Relaxed structures: Pnma SnS(100) on Pbcm TlF(100)

6 cells of SnS(100) on 4 of TlF(100), with [01-2] along [001]; the film is strained by +4.0% and −1.3% in the plane and −1.0% along its normal. The learned potential PET-MAD placed the film on the substrate, for up to three pairs of terminations. DFT then relaxed up to 6 Å on each side of the interface, with the rest of the substrate held and the rest of the film rigid, and the same atoms of each slab alone.

The interface (48 F, 48 S, 48 Sn and 48 Tl atoms), relaxed in r2SCAN+rVV10:
192
Lattice="-10.0876 0 0 -5.0438 -10.7111 0 0 0 51.2" pbc="T T F"
Tl -11.348 -10.644 6.51
Tl -6.304 -10.644 6.51
Tl -13.868 -8.084 6.516
Tl -8.825 -8.084 6.516
Tl -11.348 -5.289 6.51
Tl -6.304 -5.289 6.51
Tl -8.825 -2.729 6.516
Tl -3.781 -2.729 6.516
F -11.345 -7.696 7.273
F -6.302 -7.696 7.273
F -8.821 -5.673 7.273
F -3.778 -5.673 7.273
F -6.302 -2.34 7.273
F -1.258 -2.34 7.273
F -8.821 -0.317 7.273
F -3.778 -0.317 7.273
F -11.35 -10.375 8.934
F -6.306 -10.375 8.934
F -13.873 -8.362 8.938
F -8.829 -8.362 8.938
F -11.349 -5.019 8.934
F -6.306 -5.019 8.934
F -8.829 -3.007 8.938
F -3.786 -3.007 8.938
Tl -11.351 -7.968 9.691
Tl -6.308 -7.968 9.691
Tl -8.828 -5.419 9.692
Tl -3.785 -5.419 9.692
Tl -6.308 -2.612 9.691
Tl -1.264 -2.612 9.691
Tl -8.828 -0.063 9.692
Tl -3.785 -0.063 9.692
Tl -11.348 -10.641 12.609
Tl -6.305 -10.641 12.609
Tl -13.87 -8.103 12.609
Tl -8.827 -8.103 12.609
Tl -11.349 -5.286 12.609
Tl -6.305 -5.286 12.609
Tl -8.827 -2.748 12.609
Tl -3.783 -2.748 12.609
F -11.348 -7.696 13.359
F -6.305 -7.696 13.359
F -8.827 -5.693 13.359
F -3.783 -5.693 13.359
F -6.305 -2.341 13.359
F -1.261 -2.341 13.359
F -8.827 -0.337 13.359
F -3.783 -0.337 13.359
F -11.348 -10.374 15.03
F -6.305 -10.374 15.03
F -13.87 -8.37 15.03
F -8.827 -8.37 15.03
F -11.348 -5.018 15.03
F -6.305 -5.018 15.03
F -8.827 -3.015 15.03
F -3.783 -3.015 15.03
Tl -11.348 -7.963 15.781
Tl -6.305 -7.963 15.781
Tl -8.827 -5.425 15.781
Tl -3.783 -5.425 15.781
Tl -6.305 -2.608 15.781
Tl -1.261 -2.608 15.781
Tl -8.827 -0.07 15.781
Tl -3.783 -0.07 15.781
Tl -11.374 -10.653 18.663
Tl -6.29 -10.627 18.656
Tl -13.863 -8.089 18.696
Tl -8.842 -8.092 18.705
Tl -11.338 -5.283 18.72
Tl -6.297 -5.308 18.708
Tl -8.8 -2.765 18.704
Tl -3.79 -2.773 18.659
F -6.313 -7.704 19.445
F -1.255 -2.337 19.372
F -3.789 -0.345 19.37
F -11.355 -7.691 19.484
F -8.815 -5.697 19.475
F -3.766 -5.709 19.473
F -6.285 -2.323 19.474
F -8.838 -0.355 19.454
F -11.382 -10.364 21.088
F -6.328 -10.38 21.085
F -13.874 -8.37 21.11
F -8.852 -8.389 21.132
F -6.278 -5.064 21.125
F -11.314 -4.987 21.145
F -8.806 -2.995 21.136
F -3.762 -3.025 21.082
Tl -1.246 -2.516 21.793
Tl -8.813 -0.07 21.85
Tl -3.844 -0.108 21.758
Tl -11.386 -7.988 21.875
Tl -6.327 -7.983 21.856
Tl -8.835 -5.406 21.899
Tl -3.734 -5.42 21.895
Tl -6.255 -2.679 21.877
Sn -4.345 -8.854 25.125
Sn -10.174 -7.081 25.147
Sn -6.028 -5.283 25.107
Sn -7.708 -1.686 25.15
Sn -8.442 -10.625 25.191
Sn -1.766 -3.538 25.179
S -4.168 -2.438 25.438
S -10.889 -9.602 25.46
S -6.742 -7.792 25.525
S -12.601 -6.056 25.485
S -8.42 -4.212 25.482
S -10.139 -0.664 25.495
S -5.46 -5.114 27.648
S -13.874 -8.711 27.667
S -9.662 -6.904 27.717
S -11.354 -3.348 27.735
S -7.138 -1.548 27.696
S -7.988 -10.473 27.769
Sn -11.45 -9.757 28.018
Sn -3.065 -6.205 28.033
Sn -4.723 -2.617 28.003
Sn -7.258 -7.962 28.089
Sn -8.938 -4.403 28.055
Sn -0.537 -0.834 28.07
Sn -5.286 -9.251 30.655
Sn -11.171 -7.465 30.655
Sn -6.968 -5.68 30.655
Sn -2.764 -3.895 30.655
Sn -8.649 -2.11 30.655
Sn -4.446 -0.325 30.655
S -12.968 -10.329 31.008
S -8.764 -8.544 31.008
S -4.561 -6.759 31.008
S -10.446 -4.974 31.008
S -6.243 -3.188 31.008
S -2.039 -1.403 31.008
S -5.822 -9.438 33.238
S -11.707 -7.653 33.238
S -7.504 -5.868 33.238
S -3.301 -4.083 33.238
S -9.185 -2.298 33.238
S -4.982 -0.512 33.238
Sn -12.434 -10.146 33.59
Sn -8.23 -8.36 33.59
Sn -4.027 -6.575 33.59
Sn -9.912 -4.79 33.59
Sn -5.708 -3.005 33.59
Sn -1.505 -1.22 33.59
Sn -8.513 -10.613 36.182
Sn -4.31 -8.828 36.182
Sn -10.194 -7.043 36.182
Sn -5.991 -5.258 36.182
Sn -1.788 -3.472 36.182
Sn -7.672 -1.687 36.182
S -10.918 -9.535 36.538
S -6.715 -7.75 36.538
S -12.599 -5.964 36.538
S -8.396 -4.179 36.538
S -4.193 -2.394 36.538
S -10.077 -0.609 36.538
S -7.974 -10.426 38.762
S -13.859 -8.641 38.762
S -9.655 -6.856 38.762
S -5.452 -5.071 38.762
S -11.337 -3.286 38.762
S -7.133 -1.5 38.762
Sn -11.453 -9.721 39.12
Sn -7.25 -7.936 39.12
Sn -3.047 -6.15 39.12
Sn -8.931 -4.365 39.12
Sn -4.728 -2.58 39.12
Sn -0.525 -0.795 39.12
Sn -5.34 -9.231 41.747
Sn -11.225 -7.446 41.747
Sn -7.021 -5.66 41.747
Sn -2.818 -3.875 41.747
Sn -8.703 -2.09 41.747
Sn -4.5 -0.305 41.747
S -13.015 -10.299 42.102
S -8.812 -8.514 42.102
S -4.609 -6.728 42.102
S -10.494 -4.943 42.102
S -6.29 -3.158 42.102
S -2.087 -1.373 42.102
S -5.882 -9.407 44.29
S -11.767 -7.622 44.29
S -7.563 -5.837 44.29
S -3.36 -4.052 44.29
S -9.245 -2.267 44.29
S -5.042 -0.481 44.29
Sn -12.498 -10.132 44.653
Sn -8.295 -8.347 44.653
Sn -4.092 -6.562 44.653
Sn -9.976 -4.777 44.653
Sn -5.773 -2.992 44.653
Sn -1.57 -1.206 44.653

The strained slab of Pnma SnS(100) alone (48 S and 48 Sn atoms), relaxed in r2SCAN+rVV10:
96
Lattice="-10.0876 0 0 -5.0438 -10.7111 0 0 0 33.6" pbc="T T F"
Sn -8.522 -10.648 7.049
Sn -4.32 -8.863 7.049
Sn -10.204 -7.077 7.049
Sn -6.002 -5.292 7.049
Sn -1.798 -3.507 7.049
Sn -7.683 -1.722 7.049
S -10.924 -9.591 7.409
S -6.721 -7.806 7.409
S -12.605 -6.02 7.409
S -8.403 -4.235 7.409
S -4.199 -2.45 7.409
S -10.084 -0.665 7.409
S -7.996 -10.483 9.59
S -13.881 -8.699 9.59
S -9.678 -6.913 9.59
S -5.475 -5.128 9.59
S -11.359 -3.343 9.59
S -7.156 -1.558 9.59
Sn -11.474 -9.764 9.958
Sn -7.271 -7.979 9.958
Sn -3.068 -6.194 9.958
Sn -8.952 -4.409 9.958
Sn -4.749 -2.624 9.958
Sn -0.546 -0.839 9.958
Sn -5.345 -9.27 12.573
Sn -11.229 -7.485 12.573
Sn -7.026 -5.7 12.573
Sn -2.823 -3.914 12.573
Sn -8.708 -2.129 12.573
Sn -4.505 -0.344 12.573
S -13.026 -10.349 12.927
S -8.823 -8.563 12.927
S -4.62 -6.778 12.927
S -10.505 -4.993 12.927
S -6.301 -3.208 12.927
S -2.098 -1.423 12.927
S -5.881 -9.458 15.156
S -11.766 -7.673 15.156
S -7.563 -5.887 15.156
S -3.359 -4.102 15.156
S -9.244 -2.317 15.156
S -5.041 -0.532 15.156
Sn -12.492 -10.165 15.509
Sn -8.289 -8.38 15.509
Sn -4.086 -6.594 15.509
Sn -9.97 -4.809 15.509
Sn -5.767 -3.024 15.509
Sn -1.564 -1.239 15.509
Sn -8.572 -10.632 18.101
Sn -4.369 -8.847 18.101
Sn -10.253 -7.062 18.101
Sn -6.05 -5.277 18.101
Sn -1.847 -3.492 18.101
Sn -7.731 -1.706 18.101
S -10.976 -9.554 18.457
S -6.773 -7.769 18.457
S -12.658 -5.984 18.457
S -8.455 -4.199 18.457
S -4.252 -2.413 18.457
S -10.136 -0.628 18.457
S -8.033 -10.446 20.68
S -13.917 -8.661 20.68
S -9.714 -6.875 20.68
S -5.511 -5.09 20.68
S -11.396 -3.305 20.68
S -7.192 -1.52 20.68
Sn -11.512 -9.74 21.039
Sn -7.309 -7.955 21.039
Sn -3.106 -6.17 21.039
Sn -8.99 -4.385 21.039
Sn -4.787 -2.599 21.039
Sn -0.584 -0.814 21.039
Sn -5.399 -9.25 23.666
Sn -11.283 -7.465 23.666
Sn -7.08 -5.68 23.666
Sn -2.877 -3.895 23.666
Sn -8.761 -2.109 23.666
Sn -4.558 -0.324 23.666
S -13.074 -10.318 24.02
S -8.871 -8.533 24.02
S -4.668 -6.748 24.02
S -10.553 -4.963 24.02
S -6.349 -3.177 24.02
S -2.146 -1.392 24.02
S -5.941 -9.427 26.208
S -11.825 -7.641 26.208
S -7.622 -5.856 26.208
S -3.419 -4.071 26.208
S -9.303 -2.286 26.208
S -5.1 -0.501 26.208
Sn -12.557 -10.152 26.572
Sn -8.354 -8.367 26.572
Sn -4.151 -6.582 26.572
Sn -10.035 -4.796 26.572
Sn -5.832 -3.011 26.572
Sn -1.629 -1.226 26.572
